Relaxed point defects in W2Re3 (P42/mnm)

Each is one defect in a periodic cell, named by the atoms that it adds and removes. Nearby atoms may have rearranged, and its site needn't be the most stable one. Unless it was free, the lattice is the bulk crystal's, which may come from another functional.

Cu in place of one W atom (CuRe36W23), relaxed in r2SCAN:
60
Lattice="0 0 9.985 0 -9.6059 -4.9925 9.6059 0 4.9925" pbc="T T T"
W 1.756 -7.849 -1.246
Re 7.083 -9.001 -0.002
Re 4.47 -8.316 -0.016
W 3.806 -5.799 -0.003
Re 1.29 -5.136 -0.016
Re 0.605 -2.523 -0.002
W 6.584 -6.573 1.243
W 3.033 -3.022 1.243
W 1.761 -7.845 1.259
Re 6.111 -9.253 2.505
W 8.631 -8.611 2.471
Re 4.187 -7.33 2.483
Re 9.279 -6.077 2.475
Re 2.276 -5.419 2.483
Re 4.795 -4.811 2.491
Re 7.318 -4.19 2.502
Re 0.353 -3.495 2.505
Re 5.416 -2.288 2.502
W 0.995 -0.975 2.471
Re 3.529 -0.327 2.475
W 6.562 -6.58 3.749
W 3.026 -3.044 3.749
W 7.843 -1.763 3.734
W 1.81 -7.796 3.767
Re 0.032 -9.574 5.014
Re 7.09 -8.982 4.987
Re 8.987 -7.088 4.996
W 3.822 -5.784 4.988
Re 8.307 -4.469 4.994
W 5.79 -3.816 4.993
Re 0.624 -2.516 4.987
Re 5.137 -1.299 4.994
Re 2.518 -0.619 4.996
Re 4.446 -8.331 5.06
Re 1.275 -5.16 5.06
W 6.566 -6.571 6.242
W 3.035 -3.04 6.242
W 7.842 -1.763 6.237
Cu 1.748 -7.858 6.259
Re 6.106 -9.278 7.484
W 8.632 -8.613 7.494
Re 4.145 -7.324 7.456
Re 9.268 -6.089 7.498
Re 2.282 -5.461 7.456
Re 4.802 -4.804 7.498
Re 7.322 -4.182 7.485
Re 0.328 -3.5 7.484
Re 5.424 -2.284 7.485
W 0.993 -0.974 7.494
Re 3.517 -0.338 7.498
W 6.568 -6.58 8.74
W 3.026 -3.038 8.74
W 7.837 -1.769 8.728
Re 9.014 -7.1 9.995
Re 8.308 -4.459 9.973
W 5.78 -3.826 9.992
Re 5.147 -1.298 9.973
Re 2.506 -0.592 9.995
Re 9.602 -0.004 9.971
W 7.835 -1.771 11.232

Cu in place of one Re atom (CuRe35W24), relaxed in r2SCAN:
60
Lattice="0 0 9.985 0 -9.6059 -4.9925 9.6059 0 4.9925" pbc="T T T"
W 1.759 -7.847 -1.246
Re 7.118 -9.01 0
Re 4.467 -8.311 0
W 3.818 -5.788 0
Re 1.295 -5.139 0
Re 0.596 -2.488 0
Cu 0 0 0
W 1.759 -7.847 1.246
W 6.58 -6.58 1.245
W 3.026 -3.026 1.245
W 8.627 -8.627 2.433
W 0.979 -0.979 2.433
Re 6.087 -9.26 2.516
Re 4.173 -7.32 2.498
Re 9.26 -6.087 2.516
Re 2.286 -5.433 2.498
Re 4.803 -4.803 2.49
Re 7.32 -4.173 2.498
Re 0.346 -3.519 2.516
Re 5.433 -2.286 2.498
Re 3.519 -0.346 2.516
W 1.73 -7.876 3.739
W 7.876 -1.73 3.739
W 6.571 -6.571 3.75
W 3.035 -3.035 3.75
Re 7.088 -8.985 4.992
Re 4.435 -8.313 4.992
Re 8.985 -7.088 4.992
W 3.809 -5.797 4.992
Re 1.293 -5.171 4.992
Re 8.313 -4.435 4.992
W 5.797 -3.809 4.992
Re 0.621 -2.518 4.992
Re 5.171 -1.293 4.992
Re 2.518 -0.621 4.992
Re 0 0 4.992
W 1.73 -7.876 6.246
W 6.571 -6.571 6.235
W 3.035 -3.035 6.235
W 7.876 -1.73 6.246
Re 6.087 -9.26 7.469
Re 4.173 -7.32 7.487
Re 9.26 -6.087 7.469
Re 2.286 -5.433 7.487
Re 4.803 -4.803 7.495
Re 7.32 -4.173 7.487
Re 0.346 -3.519 7.469
Re 5.433 -2.286 7.487
Re 3.519 -0.346 7.469
W 8.627 -8.627 7.552
W 0.979 -0.979 7.552
W 6.58 -6.58 8.739
W 3.026 -3.026 8.739
W 7.847 -1.759 8.739
Re 9.01 -7.118 9.985
Re 8.311 -4.467 9.985
W 5.788 -3.818 9.985
Re 5.139 -1.295 9.985
Re 2.488 -0.596 9.985
W 7.847 -1.759 11.231
